Relaxed surfaces of C4NaSeBi2 (P2/m)

Miller indices refer to the conventional cell with roughly a = 4.9 Å, b = 4.3 Å, c = 15.6 Å, beta = 87.3°. A slab's termination, or an adsorbate's site, needn't be the most stable one. Unless it was free, the lattice is the bulk crystal's, which may come from another functional.

A (001) slab (4 Bi, 8 C, 2 Na and 2 Se atoms), relaxed in r2SCAN+rVV10 with the first 2 atoms held:
16
Lattice="4.2755 0 0 0 4.8792 0 0 0 27.5568" pbc="T T F"
Bi 2.138 2.531 13.403
Bi 0 0.399 13.8
C 0.711 1.165 7.399
C 3.564 1.165 7.399
C 1.428 2.384 7.395
C 2.848 2.384 7.395
C 0.712 3.603 7.399
C 3.564 3.603 7.399
C 1.426 4.824 7.404
C 2.849 4.824 7.404
Na 0 4.642 10.403
Se 2.138 2.379 10.772
Bi 0 0.324 16.768
Bi 2.138 3.079 17.202
Se 2.138 3.239 19.849
Na 0 0.995 20.037
